Relaxed crystal structures

Yb3Pd4Ge4 (Immm), relaxed in r2SCAN:
{"group": "Immm", "cell": {"a": 4.162, "b": 7.106, "c": 13.782}, "sites": [["Yb", "2a", 0, 0, 0], ["Yb", "4j", 0.5, 0, 0.3752], ["Pd", "8l", 0, 0.3015, 0.3247], ["Ge", "4h", 0, 0.1814, 0.5], ["Ge", "4i", 0, 0, 0.2208]]}
